Relaxed structures from a DFT study of an adlayer of OH on Si-terminated Mo3Si(110)

They can include metastable forms and reference structures, such as a clean host or a free molecule. Learned potentials proposed many of the starting structures, and made any amorphous part.

A slab (H20Mo48O20Si24), relaxed in rev-vdW-DF2 with the first 32 atoms held:
112
Lattice="11.9807 0 0 -3.9936 11.2955 0 0 0 22.5" pbc="T T F"
Si 5.99 0 6
Si 9.984 1.412 6
Si 1.997 2.824 6
Si 5.99 4.236 6
Si -1.997 5.648 6
Si 1.997 7.06 6
Si 5.99 8.472 6
Si -1.997 9.884 6
Mo 0.499 0.706 6.865
Mo 3.494 0.706 6.865
Mo -0.499 3.53 6.865
Mo 8.486 3.53 6.865
Mo 4.493 6.354 6.865
Mo 7.488 6.354 6.865
Mo 0.499 9.178 6.865
Mo 3.494 9.178 6.865
Mo 7.987 0.706 7.729
Mo 5.99 2.118 7.729
Mo 3.994 3.53 7.729
Mo 1.997 4.942 7.729
Mo 0 6.354 7.729
Mo -1.997 7.766 7.729
Mo 7.987 9.178 7.729
Mo 5.99 10.589 7.729
Mo 1.498 2.118 8.594
Mo 10.483 2.118 8.594
Mo 6.489 4.942 8.594
Mo 9.485 4.942 8.594
Mo 2.496 7.766 8.594
Mo 5.491 7.766 8.594
Mo -1.498 10.589 8.594
Mo 1.498 10.589 8.594
Si 3.978 1.39 9.416
Si 7.993 2.777 9.415
Si -0.022 4.257 9.416
Si 3.952 5.649 9.405
Si -0.022 8.443 9.443
Si 3.994 9.873 9.448
Si -3.991 11.287 9.404
Si 8.005 7.051 9.489
Mo 5.419 3.444 10.242
Mo 1.454 6.305 10.289
Mo -2.54 9.153 10.321
Mo 9.434 0.636 10.373
Mo 6.498 0.736 10.381
Mo 2.527 3.565 10.373
Mo 6.549 9.205 10.394
Mo -1.533 6.444 10.532
Mo 1.996 0.729 11.122
Mo -0.053 2.125 11.072
Mo 9.959 3.499 11.093
Mo 7.878 4.817 11.126
Mo 5.903 6.238 11.099
Mo 2.008 9.174 11.136
Mo -0.019 10.589 11.103
Mo 4.002 7.764 11.192
Mo 4.432 2.015 11.989
Mo 7.546 2.178 12.038
Mo 0.485 4.782 11.959
Mo 4.281 10.585 12.024
Mo 7.656 10.708 11.969
Mo 3.555 4.989 12.073
Mo -0.369 8.085 12.106
Mo 8.497 8.047 12.32
O 7.385 6.277 12.616
Si 5.837 4.032 12.733
Si 2.042 7.012 12.718
Si -1.985 10.016 12.784
Si 10.135 1.456 12.856
Si -1.751 5.805 12.979
O 1.372 10.272 13.004
O 9.209 4.458 13.099
O 2.532 1.773 13.157
Si 5.165 8.183 13.426
Si 1.655 3.24 13.476
H 7.209 5.852 13.506
H 0.908 9.647 13.632
Si 6.422 0.329 13.734
H 9.447 3.685 13.758
O 6.864 8.408 13.823
O 10.836 0.103 13.859
H 2.58 1.054 13.86
O -0.437 5.275 13.973
O 4.898 1.127 14.056
O 9.453 6.888 14.107
O 4.772 9.759 14.06
O 2.978 4.197 14.155
H 6.155 10.762 14.203
O 7.369 1.815 14.282
O 6.296 4.571 14.329
O -0.164 8.302 14.283
O 10.016 2.451 14.35
O 2.127 7.019 14.442
O -1.695 10.649 14.409
H -1.774 7.422 14.481
H -0.503 4.524 14.6
H 2.585 4.988 14.598
H 4.939 1.859 14.698
H 6.914 2.567 14.726
H 5.638 5.197 14.712
O 4.848 7.166 14.743
H 7.075 8.047 14.708
H -0.652 9.059 14.677
H 4.001 9.948 14.684
H -0.02 2.442 14.815
H 1.267 7.407 14.772
H 9.267 2.092 14.878
O 0.867 2.85 14.908
H 3.872 7.075 14.878
H -2.53 10.71 14.911
O 2.714 10.782 15.217
H 2.015 10.16 15.485

A slab (H24Mo48O24Si24), relaxed in rev-vdW-DF2 with the first 32 atoms held:
120
Lattice="11.9807 0 0 -3.9936 11.2955 0 0 0 22.5" pbc="T T F"
Si 5.99 0 6
Si 9.984 1.412 6
Si 1.997 2.824 6
Si 5.99 4.236 6
Si -1.997 5.648 6
Si 1.997 7.06 6
Si 5.99 8.472 6
Si -1.997 9.884 6
Mo 0.499 0.706 6.865
Mo 3.494 0.706 6.865
Mo -0.499 3.53 6.865
Mo 8.486 3.53 6.865
Mo 4.493 6.354 6.865
Mo 7.488 6.354 6.865
Mo 0.499 9.178 6.865
Mo 3.494 9.178 6.865
Mo 7.987 0.706 7.729
Mo 5.99 2.118 7.729
Mo 3.994 3.53 7.729
Mo 1.997 4.942 7.729
Mo 0 6.354 7.729
Mo -1.997 7.766 7.729
Mo 7.987 9.178 7.729
Mo 5.99 10.589 7.729
Mo 1.498 2.118 8.594
Mo 10.483 2.118 8.594
Mo 6.489 4.942 8.594
Mo 9.485 4.942 8.594
Mo 2.496 7.766 8.594
Mo 5.491 7.766 8.594
Mo -1.498 10.589 8.594
Mo 1.498 10.589 8.594
Si 0.004 0.014 9.43
Si 3.983 1.448 9.423
Si 7.985 2.821 9.361
Si 0.038 4.259 9.437
Si 3.989 5.66 9.437
Si 0.013 8.478 9.433
Si 7.993 7.075 9.479
Si 3.991 9.901 9.468
Mo 6.585 0.782 10.313
Mo -1.481 6.418 10.26
Mo 6.554 9.231 10.283
Mo 9.486 0.677 10.446
Mo 5.459 3.491 10.361
Mo 2.538 3.599 10.393
Mo 1.486 6.321 10.408
Mo -2.532 9.132 10.375
Mo 10.031 3.548 11.008
Mo 0.049 10.685 11.029
Mo 0.031 2.165 11.053
Mo 7.994 4.905 11.114
Mo 5.978 6.344 11.142
Mo 1.985 0.698 11.158
Mo 4.01 7.814 11.178
Mo 1.934 9.212 11.201
Mo 7.782 2.227 11.948
Mo 3.575 5.089 12.004
Mo -0.64 7.875 11.965
Mo 7.599 10.66 12.02
Mo 4.429 2.103 12.05
Mo 0.374 4.991 12.104
Mo 8.478 7.525 12.15
Mo 4.43 10.422 12.077
Si 5.956 0.083 12.685
Si 9.914 5.472 12.743
Si 6.145 8.511 12.702
Si 2.071 2.509 12.948
O -2.364 10.812 13.036
O 5.471 5.417 13.141
O 1.151 8.409 13.261
O 3.469 7.719 13.45
Si 6.635 3.986 13.557
H 1.687 0.266 13.719
O 1.089 3.692 13.711
H 3.585 8.668 13.732
H 5.471 6.177 13.781
O 10.69 2.4 13.861
H 0.754 9.118 13.88
O 7.597 2.469 13.973
O 5.2 3.05 13.983
O 0.599 6.119 14.039
Si -1.754 9.237 13.976
H 10.508 3.349 14.143
O 2.899 5.484 14.098
Si 2.021 7.063 14.095
O 4.298 10.308 14.216
O 7.236 11.175 14.193
H 1.592 4.297 14.312
O 8.186 7.158 14.311
O 5.899 0.182 14.372
O 2.26 1.576 14.417
O 9.932 4.887 14.362
H -0.196 6.651 14.4
O 5.882 8.127 14.36
H 5.494 2.251 14.484
H -0.269 10.987 14.511
H 4.984 9.7 14.585
O -0.395 10.027 14.626
H 8.211 2.209 14.707
H 9.02 4.743 14.728
H 3.69 5.506 14.669
H 7.439 5.76 14.717
H 9.061 6.992 14.737
H 6.783 7.822 14.684
H 7.929 10.54 14.669
H 2.726 11.066 14.741
O 7.226 4.79 14.9
O -1.247 7.756 14.939
Si 10.731 1.242 14.983
O -3.022 9.611 15.112
H 8.781 0.245 15.179
H 1.663 1.815 15.16
H 8.492 8.765 15.287
O 9.251 1.004 15.658
O 2.011 7.525 15.684
H -0.875 8.024 15.803
H 2.642 8.21 15.954
O -0.15 1.64 16.15
H -0.296 1.292 17.043

A slab (H24Mo48O24Si24), relaxed in rev-vdW-DF2 with the first 32 atoms held:
120
Lattice="11.9807 0 0 -3.9936 11.2955 0 0 0 22.5" pbc="T T F"
Si 5.99 0 6
Si 9.984 1.412 6
Si 1.997 2.824 6
Si 5.99 4.236 6
Si -1.997 5.648 6
Si 1.997 7.06 6
Si 5.99 8.472 6
Si -1.997 9.884 6
Mo 0.499 0.706 6.865
Mo 3.494 0.706 6.865
Mo -0.499 3.53 6.865
Mo 8.486 3.53 6.865
Mo 4.493 6.354 6.865
Mo 7.488 6.354 6.865
Mo 0.499 9.178 6.865
Mo 3.494 9.178 6.865
Mo 7.987 0.706 7.729
Mo 5.99 2.118 7.729
Mo 3.994 3.53 7.729
Mo 1.997 4.942 7.729
Mo 0 6.354 7.729
Mo -1.997 7.766 7.729
Mo 7.987 9.178 7.729
Mo 5.99 10.589 7.729
Mo 1.498 2.118 8.594
Mo 10.483 2.118 8.594
Mo 6.489 4.942 8.594
Mo 9.485 4.942 8.594
Mo 2.496 7.766 8.594
Mo 5.491 7.766 8.594
Mo -1.498 10.589 8.594
Mo 1.498 10.589 8.594
Si 0.007 0.001 9.443
Si 4.014 1.423 9.449
Si 7.96 2.824 9.421
Si -0.01 4.231 9.412
Si 4.004 5.658 9.437
Si 3.98 9.881 9.423
Si 8.003 7.101 9.466
Si -0.004 8.484 9.453
Mo 9.455 0.662 10.328
Mo 6.517 0.801 10.304
Mo 2.556 3.592 10.271
Mo -1.458 6.413 10.299
Mo 6.564 9.236 10.285
Mo 1.452 6.287 10.351
Mo -2.503 9.154 10.41
Mo 5.436 3.505 10.45
Mo 1.999 0.715 11.11
Mo 0 2.172 11.111
Mo 9.939 3.51 11.117
Mo 7.98 4.964 11.07
Mo 4.001 7.797 11.122
Mo 6.02 6.34 11.151
Mo 1.977 9.137 11.152
Mo 0.036 10.606 11.201
Mo 0.415 4.887 12.016
Mo 4.504 10.56 11.969
Mo 4.369 1.904 12.112
Mo 7.437 2.332 12.125
Mo 3.553 4.996 12.141
Mo -0.473 7.772 12.069
Mo 7.519 10.656 12.14
Mo 8.45 7.688 12.159
Si 2.009 2.914 12.688
Si 9.924 5.582 12.719
Si 6.008 8.551 12.708
Si 2.171 11.288 12.714
O 3.462 6.959 12.915
O -2.573 11.161 13.04
O 11.37 1.428 13.093
O 9.353 2.611 13.053
O 5.538 5.509 13.133
O 1.406 8.153 13.263
O -0.428 10.186 13.431
Si 9.736 0.818 13.619
Si -2.021 9.477 13.622
H 1.451 0.57 13.743
H 9.538 3.346 13.721
H 5.388 6.291 13.748
H 0.041 1.669 13.809
H 1.282 8.955 13.834
H -0.343 11.108 13.822
Si 6.383 4.066 13.934
O 0.753 5.86 14.015
Si 2.271 6.709 14.041
O 4.101 1.494 14.229
O 6.997 2.449 14.249
O -1.181 7.985 14.248
O 1.608 2.324 14.283
O 9.952 4.896 14.287
O 2.992 5.125 14.332
O 8.136 7.334 14.312
O 5.708 8.04 14.315
O 6.785 10.694 14.256
O 2.006 10.891 14.36
H 4.862 1.022 14.646
H 0.837 5.082 14.605
H 7.567 5.934 14.623
H 2.463 2.014 14.699
H 3.867 4.775 14.746
H 9.045 4.894 14.722
H 9.009 7.269 14.745
H 6.631 7.884 14.693
H 7.794 2.22 14.808
H 2.871 10.648 14.802
H 4.644 2.953 14.865
O 7.418 4.955 14.879
H -0.434 8.118 14.869
H 7.549 10.74 14.881
O 5.045 3.863 14.961
O -2.597 9.998 15.144
O 9.277 1.351 15.171
H 4.802 9.351 15.198
O 2.422 7.472 15.522
O 4.123 9.86 15.714
H 9.124 0.592 15.768
H -2.594 9.311 15.828
H 3.493 9.153 15.965
H 2.802 6.886 16.198

A slab (H24Mo48O24Si24), relaxed in rev-vdW-DF2 with the first 32 atoms held:
120
Lattice="11.9807 0 0 -3.9936 11.2955 0 0 0 22.5" pbc="T T F"
Si 5.99 0 6
Si 9.984 1.412 6
Si 1.997 2.824 6
Si 5.99 4.236 6
Si -1.997 5.648 6
Si 1.997 7.06 6
Si 5.99 8.472 6
Si -1.997 9.884 6
Mo 0.499 0.706 6.865
Mo 3.494 0.706 6.865
Mo -0.499 3.53 6.865
Mo 8.486 3.53 6.865
Mo 4.493 6.354 6.865
Mo 7.488 6.354 6.865
Mo 0.499 9.178 6.865
Mo 3.494 9.178 6.865
Mo 7.987 0.706 7.729
Mo 5.99 2.118 7.729
Mo 3.994 3.53 7.729
Mo 1.997 4.942 7.729
Mo 0 6.354 7.729
Mo -1.997 7.766 7.729
Mo 7.987 9.178 7.729
Mo 5.99 10.589 7.729
Mo 1.498 2.118 8.594
Mo 10.483 2.118 8.594
Mo 6.489 4.942 8.594
Mo 9.485 4.942 8.594
Mo 2.496 7.766 8.594
Mo 5.491 7.766 8.594
Mo -1.498 10.589 8.594
Mo 1.498 10.589 8.594
Si 4.027 1.422 9.438
Si 7.981 2.818 9.426
Si 0.006 4.234 9.412
Si 4.025 5.671 9.433
Si 0.004 8.494 9.409
Si -0.006 0.023 9.451
Si 7.995 7.097 9.458
Si 4.013 9.881 9.47
Mo 6.546 0.766 10.299
Mo 2.57 3.574 10.272
Mo -1.451 6.398 10.256
Mo 6.573 9.256 10.309
Mo 9.473 0.657 10.38
Mo 5.445 3.49 10.438
Mo 1.5 6.274 10.374
Mo -2.532 9.152 10.373
Mo 2.005 0.717 11.11
Mo -0.009 2.175 11.122
Mo 9.956 3.548 11.14
Mo 7.992 4.996 11.058
Mo 6.037 6.381 11.142
Mo 1.982 9.134 11.139
Mo 4.01 7.784 11.202
Mo 0.017 10.598 11.16
Mo -0.475 7.808 11.892
Mo 0.43 4.892 12.019
Mo 3.579 5 12.007
Mo 4.326 1.882 12.109
Mo 7.412 2.353 12.121
Mo 4.441 10.456 12.107
Mo 8.666 7.725 12.199
Mo 7.596 10.678 12.266
Si 6.08 0.029 12.705
Si 1.987 2.93 12.713
Si 9.982 5.621 12.729
Si 6.157 8.548 12.683
O 9.296 2.835 13.021
O -2.504 11.22 12.953
O 11.372 1.44 13.123
O 5.537 5.532 13.081
Si 9.625 1.203 13.158
O 1.297 8.134 13.157
O 3.586 7.53 13.372
O -0.438 9.975 13.415
H 1.488 0.531 13.728
H 5.427 6.296 13.723
H 3.664 8.47 13.745
H 1.01 8.885 13.743
Si 6.343 4.039 13.845
H -0.018 1.699 13.892
H -0.352 10.842 13.885
O 0.75 5.811 13.996
Si -1.819 9.057 13.985
O 3.044 5.278 14.104
Si 2.2 6.761 14.067
O 4.063 1.591 14.199
O 6.944 2.404 14.242
O 1.561 2.398 14.296
H -0.016 6.351 14.334
O 5.919 8.016 14.289
O 4.175 9.981 14.252
O 7.356 10.355 14.322
O 1.864 10.97 14.342
H 10.394 4.204 14.443
O 10.007 5.099 14.38
H 4.782 1.056 14.616
H 3.868 4.873 14.594
H 2.393 2.047 14.72
H 8.376 4.693 14.688
O 8.287 7.275 14.698
H 4.889 9.429 14.651
H 2.71 10.541 14.674
O 9.373 0.982 14.818
H 7.757 2.275 14.783
H 4.582 3.015 14.818
O 7.409 4.899 14.812
H 7.822 6.37 14.754
H 6.781 8.085 14.775
H 6.737 10.98 14.757
H 8.795 0.17 14.901
O 4.996 3.931 14.873
O -0.971 7.82 14.877
H -3.315 10.182 15.108
H 9.15 7.154 15.156
O -2.351 9.911 15.285
O 2.113 7.47 15.562
H -0.592 8.15 15.716
H 2.478 6.967 16.305

A slab (H24Mo48O24Si24), relaxed in rev-vdW-DF2 with the first 32 atoms held:
120
Lattice="11.9807 0 0 -3.9936 11.2955 0 0 0 22.5" pbc="T T F"
Si 5.99 0 6
Si 9.984 1.412 6
Si 1.997 2.824 6
Si 5.99 4.236 6
Si -1.997 5.648 6
Si 1.997 7.06 6
Si 5.99 8.472 6
Si -1.997 9.884 6
Mo 0.499 0.706 6.865
Mo 3.494 0.706 6.865
Mo -0.499 3.53 6.865
Mo 8.486 3.53 6.865
Mo 4.493 6.354 6.865
Mo 7.488 6.354 6.865
Mo 0.499 9.178 6.865
Mo 3.494 9.178 6.865
Mo 7.987 0.706 7.729
Mo 5.99 2.118 7.729
Mo 3.994 3.53 7.729
Mo 1.997 4.942 7.729
Mo 0 6.354 7.729
Mo -1.997 7.766 7.729
Mo 7.987 9.178 7.729
Mo 5.99 10.589 7.729
Mo 1.498 2.118 8.594
Mo 10.483 2.118 8.594
Mo 6.489 4.942 8.594
Mo 9.485 4.942 8.594
Mo 2.496 7.766 8.594
Mo 5.491 7.766 8.594
Mo -1.498 10.589 8.594
Mo 1.498 10.589 8.594
Si 4.007 1.426 9.441
Si 7.972 2.825 9.421
Si -0.019 4.244 9.419
Si 4.003 5.671 9.438
Si -0.021 8.459 9.439
Si 4.027 9.875 9.406
Si 7.985 11.288 9.448
Si 7.999 7.082 9.471
Mo 9.453 0.665 10.339
Mo 6.524 0.811 10.292
Mo 2.548 3.603 10.266
Mo 6.558 9.225 10.309
Mo 1.453 6.31 10.389
Mo -1.447 6.435 10.354
Mo -2.521 9.143 10.367
Mo 5.442 3.5 10.458
Mo 2.034 9.206 10.981
Mo 1.996 0.687 11.111
Mo -0.013 2.149 11.105
Mo 9.933 3.507 11.147
Mo 7.96 4.95 11.074
Mo 0.034 10.574 11.146
Mo 5.994 6.345 11.162
Mo 3.934 7.772 11.204
Mo 0.401 4.847 12.009
Mo 4.484 10.559 11.993
Mo 4.368 1.889 12.074
Mo 7.442 2.292 12.119
Mo 3.577 4.998 12.143
Mo 8.411 7.725 12.163
Mo -0.357 7.82 12.193
Mo 7.524 10.635 12.157
Si 2.014 2.862 12.644
Si 9.894 5.604 12.686
Si 2.121 11.211 12.689
Si 5.972 8.546 12.754
O 3.384 6.914 13.004
O 11.363 1.395 13.088
O 9.342 2.627 13.102
O -2.526 11.085 13.057
O 5.553 5.473 13.156
O -0.475 9.848 13.176
H 1.848 8.504 13.545
Si -2.129 9.338 13.632
Si 9.737 0.793 13.657
H 1.516 0.451 13.787
H 0.051 1.654 13.785
H 9.39 3.323 13.813
H 5.394 6.245 13.783
O 1.243 7.772 13.815
H 0.255 10.027 13.852
Si 6.374 4.018 13.972
O 6.954 2.365 14.22
O 3.068 4.879 14.163
O 0.743 5.413 14.166
Si 2.263 6.378 14.185
O 4.102 1.594 14.306
O 1.529 2.412 14.268
O 10.036 5.103 14.294
O 8.119 7.274 14.289
O -1.247 7.845 14.29
O 5.689 8.009 14.347
O 6.785 10.687 14.297
O 1.68 10.806 14.318
H 1.052 4.547 14.524
H 4.686 0.843 14.606
H -1.029 5.286 14.606
H 7.702 5.746 14.621
H 4.541 2.472 14.721
H 8.973 7.116 14.738
H 6.609 7.814 14.714
H 2.329 2.109 14.763
H 7.74 2.185 14.803
H 4.242 4.309 14.783
H -0.423 7.975 14.813
H 2.434 10.371 14.845
O 7.469 4.805 14.875
H 7.539 10.752 14.93
O 5.069 3.738 15
H 4.409 9.196 15.144
O 9.301 1.365 15.201
O -2.53 9.947 15.171
O 3.6 9.51 15.618
O 2.571 6.903 15.753
H 9.242 0.652 15.861
H 3.172 8.655 15.868
H -2.519 9.271 15.868
H 3.193 6.321 16.22

A slab (H24Mo48O24Si24), relaxed in rev-vdW-DF2 with the first 32 atoms held:
120
Lattice="11.9807 0 0 -3.9936 11.2955 0 0 0 22.5" pbc="T T F"
Si 5.99 0 6
Si 9.984 1.412 6
Si 1.997 2.824 6
Si 5.99 4.236 6
Si -1.997 5.648 6
Si 1.997 7.06 6
Si 5.99 8.472 6
Si -1.997 9.884 6
Mo 0.499 0.706 6.865
Mo 3.494 0.706 6.865
Mo -0.499 3.53 6.865
Mo 8.486 3.53 6.865
Mo 4.493 6.354 6.865
Mo 7.488 6.354 6.865
Mo 0.499 9.178 6.865
Mo 3.494 9.178 6.865
Mo 7.987 0.706 7.729
Mo 5.99 2.118 7.729
Mo 3.994 3.53 7.729
Mo 1.997 4.942 7.729
Mo 0 6.354 7.729
Mo -1.997 7.766 7.729
Mo 7.987 9.178 7.729
Mo 5.99 10.589 7.729
Mo 1.498 2.118 8.594
Mo 10.483 2.118 8.594
Mo 6.489 4.942 8.594
Mo 9.485 4.942 8.594
Mo 2.496 7.766 8.594
Mo 5.491 7.766 8.594
Mo -1.498 10.589 8.594
Mo 1.498 10.589 8.594
Si -0.004 0.026 9.448
Si 4.028 1.423 9.438
Si 7.977 2.816 9.427
Si 0.01 4.233 9.416
Si 4.022 5.671 9.423
Si 0.005 8.496 9.407
Si 7.999 7.102 9.466
Si 4.011 9.878 9.476
Mo -1.456 6.403 10.237
Mo 6.549 0.767 10.307
Mo 2.573 3.575 10.276
Mo 6.582 9.253 10.316
Mo 9.472 0.656 10.376
Mo 5.448 3.49 10.44
Mo 1.492 6.271 10.375
Mo -2.536 9.165 10.376
Mo 2.013 0.715 11.113
Mo -0.001 2.168 11.123
Mo 9.964 3.541 11.125
Mo 7.993 4.994 11.062
Mo 6.032 6.377 11.13
Mo 1.967 9.129 11.149
Mo 3.998 7.779 11.198
Mo 0.027 10.601 11.155
Mo -0.516 7.806 11.899
Mo 0.415 4.895 12.036
Mo 3.59 5.012 11.991
Mo 4.335 1.882 12.111
Mo 7.423 2.366 12.13
Mo 4.433 10.462 12.107
Mo 8.677 7.691 12.248
Mo 7.616 10.679 12.264
Si 6.084 0.041 12.718
Si 1.986 2.923 12.707
Si -1.985 5.618 12.689
Si 6.133 8.554 12.671
O 9.338 2.8 13.023
O -2.472 11.193 12.959
O 11.392 1.425 13.126
O 5.54 5.568 13.081
O 1.273 8.119 13.115
Si 9.642 1.159 13.161
O 3.565 7.538 13.393
O -0.398 9.947 13.54
H 1.513 0.51 13.729
H 5.41 6.35 13.706
H 3.645 8.494 13.735
H 0.963 8.864 13.704
H -0.005 1.691 13.898
Si 6.369 4.11 13.864
O 0.744 5.813 14.029
Si -1.778 9.002 14.036
H -0.343 10.824 13.989
H 9.914 3.891 14.102
O 3.046 5.263 14.056
Si 2.194 6.745 14.076
O 4.089 1.639 14.202
O 1.571 2.403 14.29
O 6.988 2.494 14.259
O 5.909 8.015 14.264
O 4.17 9.954 14.276
O 7.374 10.341 14.304
O 9.875 4.864 14.376
H -0.012 6.375 14.362
O 8.224 7.299 14.424
O 1.899 11.04 14.37
H 4.806 1.102 14.618
H 3.859 4.882 14.58
H 7.583 5.995 14.635
H 6.849 7.909 14.647
H 4.918 9.423 14.646
H 2.407 2.078 14.725
H 8.826 4.878 14.664
H 2.738 10.601 14.695
O 9.396 0.968 14.827
H 7.794 2.351 14.803
H 4.61 3.046 14.81
O 7.449 4.977 14.814
H 6.76 10.957 14.756
H 8.807 0.169 14.928
O 5.014 3.968 14.874
O -0.978 7.729 14.913
H 8.973 7.267 15.051
H -3.336 10.109 15.101
O -2.379 9.829 15.315
O 2.081 7.368 15.603
H -0.633 8.011 15.784
H 2.849 7.86 15.935

A slab (H24Mo48O24Si24), relaxed in rev-vdW-DF2 with the first 32 atoms held:
120
Lattice="11.9807 0 0 -3.9936 11.2955 0 0 0 22.5" pbc="T T F"
Si 5.99 0 6
Si 9.984 1.412 6
Si 1.997 2.824 6
Si 5.99 4.236 6
Si -1.997 5.648 6
Si 1.997 7.06 6
Si 5.99 8.472 6
Si -1.997 9.884 6
Mo 0.499 0.706 6.865
Mo 3.494 0.706 6.865
Mo -0.499 3.53 6.865
Mo 8.486 3.53 6.865
Mo 4.493 6.354 6.865
Mo 7.488 6.354 6.865
Mo 0.499 9.178 6.865
Mo 3.494 9.178 6.865
Mo 7.987 0.706 7.729
Mo 5.99 2.118 7.729
Mo 3.994 3.53 7.729
Mo 1.997 4.942 7.729
Mo 0 6.354 7.729
Mo -1.997 7.766 7.729
Mo 7.987 9.178 7.729
Mo 5.99 10.589 7.729
Mo 1.498 2.118 8.594
Mo 10.483 2.118 8.594
Mo 6.489 4.942 8.594
Mo 9.485 4.942 8.594
Mo 2.496 7.766 8.594
Mo 5.491 7.766 8.594
Mo -1.498 10.589 8.594
Mo 1.498 10.589 8.594
Si 7.99 2.823 9.406
Si 0.032 4.277 9.417
Si 3.981 5.68 9.422
Si 0.005 8.492 9.432
Si 4.01 9.901 9.431
Si -3.989 11.288 9.432
Si 4.017 1.398 9.474
Si 8.007 7.096 9.47
Mo 5.477 3.495 10.335
Mo 2.563 3.557 10.267
Mo -1.45 6.391 10.251
Mo 6.552 9.243 10.27
Mo 6.558 0.747 10.361
Mo 9.485 0.665 10.373
Mo 1.481 6.315 10.495
Mo -2.494 9.17 10.473
Mo 0.027 2.159 11.047
Mo 9.999 3.507 11.104
Mo 7.983 4.944 11.113
Mo 5.96 6.332 11.14
Mo 3.993 7.854 11.145
Mo 1.949 9.201 11.1
Mo 1.948 0.728 11.156
Mo -0.016 10.657 11.216
Mo 7.655 2.247 12.05
Mo 3.514 5.052 11.972
Mo -0.498 7.827 11.996
Mo 4.481 10.436 12.03
Mo 4.484 2.075 12.088
Mo 0.336 4.704 12.107
Mo 8.413 7.628 12.103
Mo 7.401 10.737 12.154
Si 2.076 2.889 12.707
Si -1.982 5.66 12.652
Si 6.118 8.489 12.681
Si 6.215 0.174 12.905
O 1.266 8.451 12.898
O 5.29 5.607 13.006
O 1.265 0.025 13.116
O 9.607 2.567 13.131
O 7.361 4.157 13.186
Si 5.608 3.986 13.333
Si 1.918 6.913 13.405
O 3.488 7.643 13.442
O -0.494 10.459 13.369
Si -1.986 9.643 13.537
H 3.467 8.603 13.654
H 3.644 0.1 13.82
H 1.069 0.709 13.827
H 9.563 3.32 13.78
Si 10.414 1.066 13.891
O 7.017 1.44 13.902
H 7.921 4.388 13.967
O 2.766 5.413 13.965
O -1.142 8.146 14.047
O 4.181 1.424 14.249
O 0.168 4.55 14.218
H 1.333 9.826 14.166
O 9.667 5.134 14.297
H 5.216 7.337 14.35
O 4.287 10.107 14.272
O 6.931 10.713 14.33
O 2.071 2.715 14.37
O 8.29 7.354 14.37
O 5.866 8.077 14.38
O 1.88 10.619 14.386
H 7.837 1.221 14.487
H -0.124 2.727 14.518
H 2.92 2.241 14.638
H 0.996 4.193 14.615
H 3.513 5.556 14.585
H 7.329 7.435 14.64
H -0.309 8.1 14.593
O -0.281 1.766 14.66
H -1.394 4.917 14.66
H 8.728 6.519 14.68
H 4.917 9.462 14.699
H 3.357 10.207 14.669
H 4.929 1.093 14.784
H 7.791 10.524 14.812
O 1.169 7.129 14.925
O 5.431 3.991 14.997
O 9.193 1.19 15.103
O -2.648 9.91 15.088
H 5.006 3.171 15.306
H 0.863 6.263 15.259
H -2.704 9.063 15.564
H 9.293 0.487 15.765
